Relaxed structures from a DFT study of 2,2,6,6-tetramethyl-3,5-heptanedione (enol) adsorbed on Ru(0001), with a quarter layer of O in hcp hollows (2×2)

They can include metastable forms and reference structures, such as a clean host or a free molecule. Learned potentials proposed many of the starting structures, and made any amorphous part.

A slab (C11H20O9Ru112), relaxed in r2SCAN+rVV10 with the first 56 atoms held:
152
Lattice="14.2712 0 0 -7.1356 12.3592 0 0 0 31" pbc="T T F"
Ru 4.077 0.589 5
Ru 11.213 0.589 5
Ru -0.51 1.471 5
Ru 6.626 1.471 5
Ru 2.039 2.354 5
Ru 9.174 2.354 5
Ru 4.587 3.237 5
Ru 11.723 3.237 5
Ru 0 4.12 5
Ru 7.136 4.12 5
Ru 2.548 5.003 5
Ru 9.684 5.003 5
Ru -2.039 5.885 5
Ru 5.097 5.885 5
Ru 0.51 6.768 5
Ru 7.645 6.768 5
Ru -4.077 7.651 5
Ru 3.058 7.651 5
Ru -1.529 8.534 5
Ru 5.607 8.534 5
Ru 1.019 9.416 5
Ru 8.155 9.416 5
Ru -3.568 10.299 5
Ru 3.568 10.299 5
Ru -1.019 11.182 5
Ru 6.116 11.182 5
Ru -5.606 12.065 5
Ru 1.529 12.065 5
Ru 5.606 0.294 7.126
Ru 12.742 0.294 7.126
Ru 1.019 1.177 7.126
Ru 8.155 1.177 7.126
Ru 3.568 2.06 7.126
Ru 10.703 2.06 7.126
Ru -1.019 2.943 7.126
Ru 6.116 2.943 7.126
Ru 1.529 3.825 7.126
Ru 8.665 3.825 7.126
Ru 4.077 4.708 7.126
Ru 11.213 4.708 7.126
Ru -0.51 5.591 7.126
Ru 6.626 5.591 7.126
Ru 2.039 6.474 7.126
Ru 9.174 6.474 7.126
Ru -2.549 7.357 7.126
Ru 4.587 7.357 7.126
Ru 0 8.239 7.126
Ru 7.136 8.239 7.126
Ru -4.587 9.122 7.126
Ru 2.548 9.122 7.126
Ru -2.039 10.005 7.126
Ru 5.097 10.005 7.126
Ru 0.51 10.888 7.126
Ru 7.645 10.888 7.126
Ru -4.077 11.771 7.126
Ru 3.058 11.771 7.126
Ru 4.085 0.584 9.234
Ru 9.172 2.348 9.223
Ru -0.002 4.117 9.218
Ru 5.097 5.882 9.217
Ru -4.077 7.648 9.217
Ru 1.019 9.415 9.219
Ru 6.115 11.179 9.218
Ru 11.235 0.61 9.273
Ru 6.631 1.44 9.282
Ru -0.54 1.476 9.276
Ru 2.052 2.378 9.271
Ru 4.558 3.244 9.279
Ru 11.733 3.206 9.274
Ru 7.154 4.139 9.278
Ru 2.555 4.975 9.274
Ru 9.654 5.007 9.275
Ru -2.02 5.906 9.276
Ru 7.653 6.737 9.276
Ru 0.478 6.773 9.279
Ru 3.076 7.671 9.275
Ru -1.522 8.506 9.286
Ru 5.577 8.538 9.277
Ru 8.171 9.436 9.272
Ru -3.593 10.301 9.284
Ru 3.579 10.265 9.274
Ru -1.01 11.2 9.287
Ru -5.601 12.032 9.271
Ru 1.501 12.07 9.261
Ru 8.125 1.103 11.346
Ru 1.014 1.174 11.267
Ru 6.117 2.945 11.295
Ru 11.213 4.704 11.27
Ru 2.037 6.473 11.272
Ru 7.132 8.237 11.269
Ru -2.044 9.993 11.308
Ru 0.51 10.959 11.335
Ru 3.064 11.766 11.264
Ru 5.708 0.279 11.418
Ru 12.713 0.375 11.373
Ru 10.805 2.039 11.373
Ru 3.511 2.153 11.353
Ru -1.077 2.875 11.372
Ru 1.616 3.811 11.373
Ru 8.645 3.914 11.364
Ru 4.011 4.65 11.363
Ru 6.719 5.579 11.368
Ru -0.54 5.673 11.373
Ru 9.113 6.401 11.369
Ru -2.457 7.328 11.368
Ru 4.559 7.437 11.373
Ru -0.057 8.164 11.373
Ru 2.645 9.1 11.375
Ru -4.625 9.197 11.361
Ru 5.039 9.934 11.373
Ru 7.731 10.866 11.371
Ru -4.161 11.696 11.359
O 4.005 0.6 12.48
O 9.18 2.355 12.502
O -0.002 4.118 12.508
O 5.099 5.876 12.511
O -4.08 7.636 12.5
O 1.017 9.414 12.503
O 6.115 11.177 12.508
H 5.609 2.914 13.272
H -1.107 11.1 13.722
O 6.366 0.22 13.81
H 7.273 2.587 13.951
H -4.578 9.547 14.05
O -1.65 10.269 13.975
C 6.262 2.914 14.184
H -2.528 7.977 14.352
H 3.541 2.356 14.531
H 6.281 3.951 14.523
C 5.616 0.563 14.777
C -2.333 10.64 15.049
C -4.584 9.658 15.136
C 5.581 2.018 15.218
C 4.138 2.491 15.435
C -2.555 8.187 15.42
H -5.047 10.617 15.379
C -2.275 11.949 15.476
H 9.076 8.854 15.552
H 4.142 3.554 15.684
C -3.158 9.565 15.711
H -1.537 8.114 15.81
H -3.166 7.421 15.899
H 3.649 1.958 16.251
H -2.838 12.237 16.348
H 7.41 1.793 16.39
C 6.376 2.111 16.535
H 6.378 3.146 16.883
C -3.217 9.783 17.228
H 5.927 1.49 17.311
H -3.735 10.705 17.495
H -3.772 8.958 17.678
H -2.218 9.803 17.668

A slab (C11H20O9Ru112), relaxed in r2SCAN+rVV10 with the first 56 atoms held:
152
Lattice="14.2712 0 0 -7.1356 12.3592 0 0 0 31" pbc="T T F"
Ru 4.077 0.589 5
Ru 11.213 0.589 5
Ru -0.51 1.471 5
Ru 6.626 1.471 5
Ru 2.039 2.354 5
Ru 9.174 2.354 5
Ru 4.587 3.237 5
Ru 11.723 3.237 5
Ru 0 4.12 5
Ru 7.136 4.12 5
Ru 2.548 5.003 5
Ru 9.684 5.003 5
Ru -2.039 5.885 5
Ru 5.097 5.885 5
Ru 0.51 6.768 5
Ru 7.645 6.768 5
Ru -4.077 7.651 5
Ru 3.058 7.651 5
Ru -1.529 8.534 5
Ru 5.607 8.534 5
Ru 1.019 9.416 5
Ru 8.155 9.416 5
Ru -3.568 10.299 5
Ru 3.568 10.299 5
Ru -1.019 11.182 5
Ru 6.116 11.182 5
Ru -5.606 12.065 5
Ru 1.529 12.065 5
Ru 5.606 0.294 7.126
Ru 12.742 0.294 7.126
Ru 1.019 1.177 7.126
Ru 8.155 1.177 7.126
Ru 3.568 2.06 7.126
Ru 10.703 2.06 7.126
Ru -1.019 2.943 7.126
Ru 6.116 2.943 7.126
Ru 1.529 3.825 7.126
Ru 8.665 3.825 7.126
Ru 4.077 4.708 7.126
Ru 11.213 4.708 7.126
Ru -0.51 5.591 7.126
Ru 6.626 5.591 7.126
Ru 2.039 6.474 7.126
Ru 9.174 6.474 7.126
Ru -2.549 7.357 7.126
Ru 4.587 7.357 7.126
Ru 0 8.239 7.126
Ru 7.136 8.239 7.126
Ru -4.587 9.122 7.126
Ru 2.548 9.122 7.126
Ru -2.039 10.005 7.126
Ru 5.097 10.005 7.126
Ru 0.51 10.888 7.126
Ru 7.645 10.888 7.126
Ru -4.077 11.771 7.126
Ru 3.058 11.771 7.126
Ru 4.078 0.586 9.219
Ru 9.175 2.351 9.218
Ru -0.001 4.117 9.217
Ru 5.096 5.883 9.217
Ru -4.078 7.647 9.22
Ru 1.018 9.415 9.218
Ru 6.116 11.177 9.217
Ru 11.23 0.609 9.276
Ru 6.635 1.44 9.277
Ru -0.539 1.475 9.276
Ru 2.058 2.374 9.276
Ru 4.557 3.241 9.277
Ru 11.731 3.204 9.276
Ru 7.153 4.14 9.278
Ru 2.557 4.971 9.276
Ru 9.654 5.007 9.284
Ru -2.02 5.906 9.279
Ru 7.656 6.737 9.284
Ru 0.48 6.773 9.277
Ru 3.074 7.672 9.276
Ru -1.52 8.503 9.278
Ru 5.576 8.539 9.277
Ru 8.173 9.437 9.281
Ru -3.597 10.304 9.28
Ru 3.576 10.269 9.276
Ru -1.002 11.203 9.278
Ru -5.597 12.034 9.277
Ru 1.498 12.07 9.278
Ru 1.019 1.175 11.27
Ru 6.112 2.938 11.272
Ru 11.215 4.702 11.295
Ru 2.037 6.47 11.271
Ru 7.128 8.239 11.297
Ru -2.038 10.004 11.274
Ru 3.054 11.768 11.271
Ru 5.7 0.276 11.374
Ru 12.712 0.378 11.37
Ru 8.095 1.108 11.373
Ru 10.792 2.03 11.367
Ru 3.539 2.142 11.372
Ru -1.07 2.863 11.359
Ru 1.625 3.804 11.372
Ru 8.626 3.904 11.368
Ru 4.017 4.639 11.371
Ru 6.714 5.56 11.368
Ru -0.527 5.677 11.364
Ru 9.116 6.4 11.37
Ru -2.449 7.347 11.368
Ru 4.544 7.436 11.359
Ru -0.056 8.171 11.371
Ru 2.64 9.103 11.373
Ru -4.612 9.213 11.369
Ru 5.029 9.944 11.363
Ru 7.738 10.879 11.366
Ru 0.48 10.972 11.372
Ru -4.136 11.703 11.373
O 4.08 0.586 12.504
O 9.179 2.353 12.507
O 0.001 4.109 12.496
O 5.093 5.889 12.501
O -4.076 7.65 12.485
O 1.021 9.415 12.502
O 6.114 11.179 12.501
H -2.688 5.003 13.288
H 7.107 7.806 13.295
H 7.189 9.412 14.131
H 12.035 3.513 14.169
C 11.402 4.401 14.217
H 5.686 8.45 14.172
C 6.776 8.408 14.184
H 10.357 4.099 14.25
H -0.762 6.209 14.372
H 6.958 5.661 14.56
O -2.725 7.684 15.25
H -3.917 8.601 15.209
O -4.927 8.795 15.243
H -0.374 4.733 15.269
C -0.971 5.646 15.286
C -2.451 5.3 15.39
C 6.665 6.243 15.438
H 5.577 6.321 15.428
C 9.553 6.472 15.421
C -3.293 6.575 15.352
C 7.278 7.639 15.416
C 8.786 7.609 15.359
H 9.078 5.509 15.508
H -0.658 6.265 16.127
H 6.958 5.694 16.335
H 12.164 3.643 16.735
C 11.547 4.543 16.7
C 6.855 8.421 16.672
H 5.767 8.493 16.709
H 7.275 9.426 16.665
H 10.502 4.244 16.789
H -2.47 5.165 17.56
H 7.197 7.906 17.572

A slab (C11H20O9Ru112), relaxed in r2SCAN+rVV10 with the first 56 atoms held:
152
Lattice="14.2712 0 0 -7.1356 12.3592 0 0 0 31" pbc="T T F"
Ru 4.077 0.589 5
Ru 11.213 0.589 5
Ru -0.51 1.471 5
Ru 6.626 1.471 5
Ru 2.039 2.354 5
Ru 9.174 2.354 5
Ru 4.587 3.237 5
Ru 11.723 3.237 5
Ru 0 4.12 5
Ru 7.136 4.12 5
Ru 2.548 5.003 5
Ru 9.684 5.003 5
Ru -2.039 5.885 5
Ru 5.097 5.885 5
Ru 0.51 6.768 5
Ru 7.645 6.768 5
Ru -4.077 7.651 5
Ru 3.058 7.651 5
Ru -1.529 8.534 5
Ru 5.607 8.534 5
Ru 1.019 9.416 5
Ru 8.155 9.416 5
Ru -3.568 10.299 5
Ru 3.568 10.299 5
Ru -1.019 11.182 5
Ru 6.116 11.182 5
Ru -5.606 12.065 5
Ru 1.529 12.065 5
Ru 5.606 0.294 7.126
Ru 12.742 0.294 7.126
Ru 1.019 1.177 7.126
Ru 8.155 1.177 7.126
Ru 3.568 2.06 7.126
Ru 10.703 2.06 7.126
Ru -1.019 2.943 7.126
Ru 6.116 2.943 7.126
Ru 1.529 3.825 7.126
Ru 8.665 3.825 7.126
Ru 4.077 4.708 7.126
Ru 11.213 4.708 7.126
Ru -0.51 5.591 7.126
Ru 6.626 5.591 7.126
Ru 2.039 6.474 7.126
Ru 9.174 6.474 7.126
Ru -2.549 7.357 7.126
Ru 4.587 7.357 7.126
Ru 0 8.239 7.126
Ru 7.136 8.239 7.126
Ru -4.587 9.122 7.126
Ru 2.548 9.122 7.126
Ru -2.039 10.005 7.126
Ru 5.097 10.005 7.126
Ru 0.51 10.888 7.126
Ru 7.645 10.888 7.126
Ru -4.077 11.771 7.126
Ru 3.058 11.771 7.126
Ru 4.078 0.586 9.219
Ru 9.175 2.352 9.218
Ru -0.001 4.117 9.219
Ru 5.095 5.883 9.218
Ru -4.076 7.648 9.224
Ru 1.02 9.415 9.216
Ru 6.115 11.18 9.218
Ru 11.23 0.609 9.278
Ru 6.636 1.44 9.277
Ru -0.541 1.476 9.278
Ru 2.055 2.376 9.273
Ru 4.557 3.244 9.274
Ru 11.731 3.206 9.281
Ru 7.152 4.139 9.275
Ru 2.558 4.972 9.273
Ru 9.652 5.005 9.277
Ru -2.022 5.9 9.272
Ru 7.651 6.737 9.274
Ru 0.483 6.77 9.262
Ru 3.079 7.673 9.274
Ru -1.525 8.517 9.283
Ru 5.577 8.54 9.277
Ru 8.173 9.438 9.275
Ru -3.585 10.302 9.294
Ru 3.577 10.27 9.277
Ru -1.009 11.194 9.296
Ru -5.598 12.036 9.274
Ru 1.498 12.069 9.281
Ru 1.017 1.177 11.27
Ru 6.113 2.941 11.27
Ru 11.209 4.702 11.286
Ru -0.524 5.67 11.349
Ru 2.041 6.471 11.265
Ru -0.032 8.166 11.333
Ru 7.131 8.237 11.27
Ru 3.058 11.767 11.274
Ru 5.704 0.289 11.367
Ru 12.711 0.378 11.374
Ru 8.099 1.11 11.374
Ru 10.795 2.036 11.373
Ru 3.534 2.155 11.364
Ru -1.076 2.87 11.372
Ru 1.62 3.808 11.373
Ru 8.63 3.904 11.368
Ru 4.02 4.643 11.371
Ru 6.715 5.572 11.373
Ru 9.1 6.404 11.359
Ru -2.459 7.325 11.355
Ru 4.558 7.44 11.373
Ru 2.646 9.102 11.374
Ru -4.635 9.21 11.365
Ru 5.04 9.938 11.373
Ru -2.039 9.999 11.354
Ru 7.733 10.87 11.369
Ru 0.489 10.976 11.373
Ru -4.145 11.713 11.361
O 4.074 0.609 12.484
O 9.178 2.356 12.511
O -0.005 4.12 12.509
O 5.097 5.884 12.507
O -4.092 7.647 12.484
O 1.016 9.408 12.5
O 6.117 11.182 12.509
H -2.668 4.943 13.559
H -1.483 8.17 13.694
O -1.985 9.66 13.736
H -4.309 11.464 13.945
O -1.538 7.201 13.985
H 9.985 5.433 14.156
H -1.706 12.082 14.177
C 10.941 4.994 14.445
H 10.772 3.97 14.784
C -2.567 9.627 14.867
H -0.658 5.069 15.028
C -2.37 7.193 15.013
C -4.316 11.357 15.031
C -1.865 11.978 15.247
H -5.083 10.625 15.293
C -2.864 8.381 15.493
H -4.591 12.323 15.461
H 4.963 0.588 15.643
C -2.64 5.814 15.554
C -2.937 10.93 15.562
H -0.914 11.701 15.708
C -1.297 5.154 15.907
H -1.483 4.151 16.295
H -3.458 8.375 16.391
H 9.754 6.305 16.545
H -0.769 5.726 16.672
C 10.719 5.853 16.778
H 10.538 4.834 17.123
C -3.029 10.768 17.084
H -3.877 10.154 17.39
H -2.115 10.337 17.498
H -3.167 11.755 17.53
H -3.093 6.408 17.599

A slab (C11H20O9Ru112), relaxed in r2SCAN+rVV10 with the first 56 atoms held:
152
Lattice="14.2712 0 0 -7.1356 12.3592 0 0 0 31" pbc="T T F"
Ru 4.077 0.589 5
Ru 11.213 0.589 5
Ru -0.51 1.471 5
Ru 6.626 1.471 5
Ru 2.039 2.354 5
Ru 9.174 2.354 5
Ru 4.587 3.237 5
Ru 11.723 3.237 5
Ru 0 4.12 5
Ru 7.136 4.12 5
Ru 2.548 5.003 5
Ru 9.684 5.003 5
Ru -2.039 5.885 5
Ru 5.097 5.885 5
Ru 0.51 6.768 5
Ru 7.645 6.768 5
Ru -4.077 7.651 5
Ru 3.058 7.651 5
Ru -1.529 8.534 5
Ru 5.607 8.534 5
Ru 1.019 9.416 5
Ru 8.155 9.416 5
Ru -3.568 10.299 5
Ru 3.568 10.299 5
Ru -1.019 11.182 5
Ru 6.116 11.182 5
Ru -5.606 12.065 5
Ru 1.529 12.065 5
Ru 5.606 0.294 7.126
Ru 12.742 0.294 7.126
Ru 1.019 1.177 7.126
Ru 8.155 1.177 7.126
Ru 3.568 2.06 7.126
Ru 10.703 2.06 7.126
Ru -1.019 2.943 7.126
Ru 6.116 2.943 7.126
Ru 1.529 3.825 7.126
Ru 8.665 3.825 7.126
Ru 4.077 4.708 7.126
Ru 11.213 4.708 7.126
Ru -0.51 5.591 7.126
Ru 6.626 5.591 7.126
Ru 2.039 6.474 7.126
Ru 9.174 6.474 7.126
Ru -2.549 7.357 7.126
Ru 4.587 7.357 7.126
Ru 0 8.239 7.126
Ru 7.136 8.239 7.126
Ru -4.587 9.122 7.126
Ru 2.548 9.122 7.126
Ru -2.039 10.005 7.126
Ru 5.097 10.005 7.126
Ru 0.51 10.888 7.126
Ru 7.645 10.888 7.126
Ru -4.077 11.771 7.126
Ru 3.058 11.771 7.126
Ru 4.079 0.588 9.217
Ru 9.173 2.352 9.218
Ru -0.001 4.117 9.219
Ru 5.099 5.882 9.219
Ru -4.078 7.648 9.218
Ru 1.019 9.412 9.217
Ru 6.116 11.179 9.217
Ru 11.232 0.61 9.275
Ru 6.635 1.439 9.274
Ru -0.539 1.478 9.276
Ru 2.057 2.375 9.277
Ru 4.558 3.242 9.282
Ru 11.733 3.207 9.277
Ru 7.154 4.142 9.287
Ru 2.557 4.972 9.278
Ru 9.654 5.007 9.283
Ru -2.02 5.904 9.277
Ru 7.652 6.736 9.288
Ru 0.48 6.772 9.277
Ru 3.076 7.672 9.277
Ru -1.518 8.502 9.276
Ru 5.577 8.539 9.278
Ru 8.173 9.437 9.278
Ru -3.597 10.305 9.275
Ru 3.577 10.269 9.277
Ru -1.001 11.201 9.275
Ru -5.598 12.035 9.274
Ru 1.5 12.068 9.276
Ru 1.017 1.176 11.27
Ru 6.114 2.934 11.298
Ru 11.215 4.706 11.274
Ru 2.036 6.472 11.271
Ru 7.136 8.244 11.298
Ru -2.039 10.001 11.27
Ru 3.058 11.768 11.27
Ru 5.697 0.262 11.362
Ru 12.712 0.381 11.369
Ru 8.105 1.097 11.358
Ru 10.8 2.039 11.371
Ru 3.529 2.14 11.366
Ru -1.075 2.875 11.371
Ru 1.622 3.807 11.375
Ru 8.644 3.91 11.372
Ru 4.011 4.646 11.368
Ru 6.718 5.572 11.379
Ru -0.538 5.673 11.372
Ru 9.121 6.398 11.372
Ru -2.449 7.336 11.37
Ru 4.548 7.44 11.365
Ru -0.057 8.171 11.371
Ru 2.641 9.104 11.374
Ru -4.606 9.211 11.36
Ru 5.033 9.943 11.364
Ru 7.741 10.883 11.362
Ru 0.481 10.969 11.37
Ru -4.137 11.702 11.37
O 4.078 0.586 12.501
O 9.177 2.343 12.492
O 0.002 4.117 12.504
O 5.091 5.89 12.508
O -4.07 7.65 12.486
O 1.022 9.415 12.504
O 6.118 11.184 12.499
H 5.959 3.151 13.311
H 7.558 8.337 13.315
H 7.238 2.082 14.025
H 5.504 1.67 14.203
C 6.234 2.478 14.168
H 6.025 8.012 14.203
C 6.964 8.562 14.239
H 6.76 9.633 14.243
H -4.532 8.719 14.518
H 4.513 4.585 14.685
O 8.447 3.922 15.221
H 9.053 4.75 15.186
O 9.294 6.245 15.229
C 7.228 4.407 15.331
C 8.12 6.662 15.333
C 6.15 3.354 15.425
C 7.01 5.76 15.366
H 6.003 6.135 15.438
C 7.848 8.162 15.429
C -5.118 8.95 15.407
H -5.335 10.021 15.423
C 4.75 3.949 15.541
H 4.017 3.141 15.572
H -4.505 8.706 16.276
H 4.641 4.537 16.454
H 7.437 2.007 16.558
C 6.452 2.464 16.644
H 5.701 1.676 16.716
C 7.08 8.465 16.726
H 6.111 7.967 16.758
H 6.913 9.541 16.806
H 6.422 3.055 17.562
H 7.66 8.143 17.594

A slab (C11H20O9Ru112), relaxed in rev-vdW-DF2 with the first 56 atoms held:
152
Lattice="14.3468 0 0 -7.1734 12.4247 0 0 0 31.1643" pbc="T T F"
Ru 4.099 0.592 5.027
Ru 11.272 0.592 5.027
Ru -0.513 1.479 5.027
Ru 6.661 1.479 5.027
Ru 2.05 2.366 5.027
Ru 9.223 2.366 5.027
Ru 4.611 3.254 5.027
Ru 11.785 3.254 5.027
Ru 0 4.142 5.027
Ru 7.174 4.142 5.027
Ru 2.562 5.029 5.027
Ru 9.735 5.029 5.027
Ru -2.05 5.916 5.027
Ru 5.124 5.916 5.027
Ru 0.513 6.804 5.027
Ru 7.686 6.804 5.027
Ru -4.099 7.692 5.027
Ru 3.074 7.692 5.027
Ru -1.537 8.579 5.027
Ru 5.637 8.579 5.027
Ru 1.024 9.466 5.027
Ru 8.198 9.466 5.027
Ru -3.587 10.354 5.027
Ru 3.587 10.354 5.027
Ru -1.024 11.241 5.027
Ru 6.148 11.241 5.027
Ru -5.636 12.129 5.027
Ru 1.537 12.129 5.027
Ru 5.636 0.296 7.164
Ru 12.809 0.296 7.164
Ru 1.024 1.183 7.164
Ru 8.198 1.183 7.164
Ru 3.587 2.071 7.164
Ru 10.76 2.071 7.164
Ru -1.024 2.959 7.164
Ru 6.148 2.959 7.164
Ru 1.537 3.845 7.164
Ru 8.711 3.845 7.164
Ru 4.099 4.733 7.164
Ru 11.272 4.733 7.164
Ru -0.513 5.621 7.164
Ru 6.661 5.621 7.164
Ru 2.05 6.508 7.164
Ru 9.223 6.508 7.164
Ru -2.562 7.396 7.164
Ru 4.611 7.396 7.164
Ru 0 8.283 7.164
Ru 7.174 8.283 7.164
Ru -4.611 9.17 7.164
Ru 2.561 9.17 7.164
Ru -2.05 10.058 7.164
Ru 5.124 10.058 7.164
Ru 0.513 10.946 7.164
Ru 7.686 10.946 7.164
Ru -4.099 11.833 7.164
Ru 3.074 11.833 7.164
Ru 4.104 0.588 9.278
Ru 11.291 0.611 9.321
Ru 6.667 1.449 9.329
Ru -0.542 1.484 9.323
Ru 2.063 2.389 9.32
Ru 9.221 2.362 9.271
Ru 11.793 3.226 9.322
Ru 4.582 3.26 9.327
Ru -0.002 4.14 9.27
Ru 7.191 4.161 9.325
Ru 2.569 5.003 9.322
Ru 9.707 5.034 9.323
Ru -2.032 5.936 9.323
Ru 5.123 5.914 9.268
Ru 0.482 6.809 9.326
Ru 7.693 6.775 9.322
Ru -4.099 7.69 9.269
Ru 3.091 7.711 9.323
Ru -1.53 8.554 9.331
Ru 5.607 8.583 9.324
Ru 1.024 9.464 9.269
Ru 8.213 9.485 9.319
Ru 3.596 10.324 9.322
Ru -3.611 10.357 9.328
Ru 6.146 11.239 9.269
Ru -1.013 11.259 9.333
Ru -5.631 12.1 9.318
Ru 1.509 12.134 9.316
Ru 1.02 1.181 11.33
Ru 11.272 4.731 11.333
Ru 2.047 6.508 11.334
Ru 7.17 8.282 11.332
Ru 3.078 11.83 11.33
Ru 12.78 0.377 11.432
Ru 8.159 1.11 11.414
Ru 10.855 2.052 11.432
Ru 3.536 2.159 11.416
Ru -1.082 2.893 11.431
Ru 6.149 2.96 11.353
Ru 1.623 3.831 11.432
Ru 8.69 3.932 11.424
Ru 4.035 4.676 11.423
Ru 6.751 5.611 11.426
Ru -0.543 5.702 11.432
Ru 9.164 6.44 11.429
Ru -2.473 7.371 11.429
Ru 4.582 7.476 11.433
Ru -0.057 8.213 11.432
Ru -4.647 9.247 11.421
Ru 2.654 9.151 11.434
Ru 5.067 9.99 11.432
Ru -2.055 10.051 11.361
Ru 7.771 10.926 11.429
Ru 0.501 11.021 11.408
Ru -4.176 11.763 11.419
Ru 5.732 0.277 11.457
O 4.05 0.598 12.549
O 9.225 2.368 12.567
O -0.001 4.141 12.573
O 5.126 5.909 12.575
O -4.1 7.683 12.568
O 1.022 9.467 12.569
O 6.148 11.238 12.573
H 5.771 2.928 13.388
H -1.136 11.231 14.012
O 6.41 0.264 14.091
H -4.717 9.79 14.122
H 7.37 2.613 14.2
O -1.714 10.399 14.265
C 6.347 2.973 14.357
H 3.582 2.52 14.563
H 6.362 4.034 14.645
H -2.766 8.143 14.591
C 5.593 0.66 14.987
C -4.788 9.938 15.21
C -2.485 10.827 15.259
C 5.577 2.138 15.384
H -5.224 10.932 15.39
C 4.137 2.667 15.502
H 8.873 9.174 15.61
C -2.436 12.157 15.644
H 4.161 3.746 15.717
C -2.851 8.382 15.658
C -3.405 9.797 15.884
H -3.532 7.65 16.116
H -1.858 8.267 16.118
H 3.578 2.177 16.311
H 4.095 0.071 16.45
H 7.336 1.89 16.672
C 6.301 2.254 16.745
H 6.323 3.307 17.061
C -3.555 10.048 17.395
H 5.781 1.672 17.52
H -4.045 11.007 17.613
H -4.18 9.254 17.828
H -2.579 10.031 17.902

A slab (C11H20O9Ru112), relaxed in vdW-DF2 with the first 56 atoms held:
152
Lattice="14.7878 0 0 -7.3939 12.8066 0 0 0 32.1222" pbc="T T F"
Ru 4.225 0.61 5.181
Ru 11.619 0.61 5.181
Ru -0.529 1.524 5.181
Ru 6.866 1.524 5.181
Ru 2.113 2.439 5.181
Ru 9.506 2.439 5.181
Ru 4.753 3.354 5.181
Ru 12.147 3.354 5.181
Ru 0 4.269 5.181
Ru 7.394 4.269 5.181
Ru 2.64 5.184 5.181
Ru 10.035 5.184 5.181
Ru -2.113 6.098 5.181
Ru 5.282 6.098 5.181
Ru 0.528 7.013 5.181
Ru 7.922 7.013 5.181
Ru -4.225 7.928 5.181
Ru 3.169 7.928 5.181
Ru -1.584 8.843 5.181
Ru 5.81 8.843 5.181
Ru 1.056 9.757 5.181
Ru 8.45 9.757 5.181
Ru -3.697 10.672 5.181
Ru 3.697 10.672 5.181
Ru -1.056 11.587 5.181
Ru 6.337 11.587 5.181
Ru -5.809 12.502 5.181
Ru 1.584 12.502 5.181
Ru 5.809 0.305 7.384
Ru 13.203 0.305 7.384
Ru 1.056 1.22 7.384
Ru 8.45 1.22 7.384
Ru 3.697 2.135 7.384
Ru 11.09 2.135 7.384
Ru -1.056 3.05 7.384
Ru 6.337 3.05 7.384
Ru 1.584 3.963 7.384
Ru 8.979 3.963 7.384
Ru 4.225 4.878 7.384
Ru 11.619 4.878 7.384
Ru -0.528 5.793 7.384
Ru 6.866 5.793 7.384
Ru 2.113 6.708 7.384
Ru 9.506 6.708 7.384
Ru -2.641 7.623 7.384
Ru 4.753 7.623 7.384
Ru 0 8.537 7.384
Ru 7.394 8.537 7.384
Ru -4.753 9.452 7.384
Ru 2.64 9.452 7.384
Ru -2.113 10.367 7.384
Ru 5.282 10.367 7.384
Ru 0.528 11.282 7.384
Ru 7.922 11.282 7.384
Ru -4.225 12.197 7.384
Ru 3.169 12.197 7.384
Ru 9.504 2.437 9.548
Ru -0.003 4.268 9.547
Ru 5.28 6.097 9.546
Ru -4.226 7.927 9.546
Ru 1.055 9.756 9.546
Ru 6.335 11.585 9.546
Ru 4.227 0.608 9.552
Ru 11.64 0.635 9.613
Ru -0.563 1.531 9.614
Ru 6.873 1.491 9.616
Ru 2.131 2.466 9.611
Ru 12.156 3.32 9.613
Ru 4.719 3.361 9.617
Ru 7.415 4.294 9.616
Ru 2.649 5.152 9.613
Ru 10 5.191 9.614
Ru -2.092 6.124 9.614
Ru 0.493 7.02 9.616
Ru 7.931 6.979 9.613
Ru 3.189 7.953 9.614
Ru -1.576 8.811 9.62
Ru 5.775 8.848 9.614
Ru 8.469 9.782 9.61
Ru 3.707 10.637 9.613
Ru -3.728 10.677 9.617
Ru -1.04 11.61 9.618
Ru -5.802 12.468 9.609
Ru 1.551 12.509 9.608
Ru 1.053 1.219 11.672
Ru 6.337 3.051 11.684
Ru 11.618 4.877 11.674
Ru 2.111 6.708 11.675
Ru 7.391 8.537 11.673
Ru -2.116 10.364 11.692
Ru 3.171 12.195 11.672
Ru 5.919 0.283 11.796
Ru 13.168 0.403 11.787
Ru 8.393 1.136 11.775
Ru 11.2 2.114 11.789
Ru 3.649 2.236 11.777
Ru -1.125 2.971 11.786
Ru 1.687 3.945 11.788
Ru 8.95 4.067 11.781
Ru 4.152 4.805 11.782
Ru 6.972 5.779 11.785
Ru -0.564 5.891 11.788
Ru 9.438 6.631 11.787
Ru -2.536 7.598 11.787
Ru 4.718 7.72 11.789
Ru -0.068 8.456 11.788
Ru 2.748 9.43 11.79
Ru -4.793 9.548 11.778
Ru 5.213 10.288 11.787
Ru 8.024 11.261 11.785
Ru 0.506 11.377 11.767
Ru -4.306 12.118 11.778
O 4.199 0.614 12.899
O 9.505 2.443 12.908
O -0.001 4.269 12.915
O 5.283 6.092 12.917
O -4.225 7.928 12.915
O 1.053 9.761 12.911
O 6.337 11.585 12.915
H 6.29 2.987 14.061
H -1.119 11.515 14.594
O 6.669 0.318 14.717
H -4.804 10.263 14.657
O -1.718 10.747 14.857
H 3.891 2.586 14.985
H 7.708 2.686 15.073
C 6.675 3.031 15.095
H -2.938 8.528 15.104
H 6.647 4.079 15.401
C 5.831 0.689 15.593
C -4.881 10.398 15.738
C -2.52 11.224 15.834
H -5.281 11.397 15.929
C 5.785 2.176 16.025
C 4.326 2.716 15.979
H 9.199 9.658 16.12
H 4.326 3.784 16.213
C -2.994 8.753 16.168
C -2.458 12.549 16.211
C -3.494 10.2 16.425
H -3.692 8.048 16.625
H -2.006 8.594 16.606
H 3.679 2.214 16.701
H 4.271 0.085 16.988
H 7.366 1.903 17.53
C 6.34 2.274 17.479
H 6.336 3.318 17.802
C -3.65 10.415 17.956
H 5.73 1.7 18.179
H -4.089 11.386 18.194
H -4.312 9.646 18.36
H -2.686 10.339 18.465
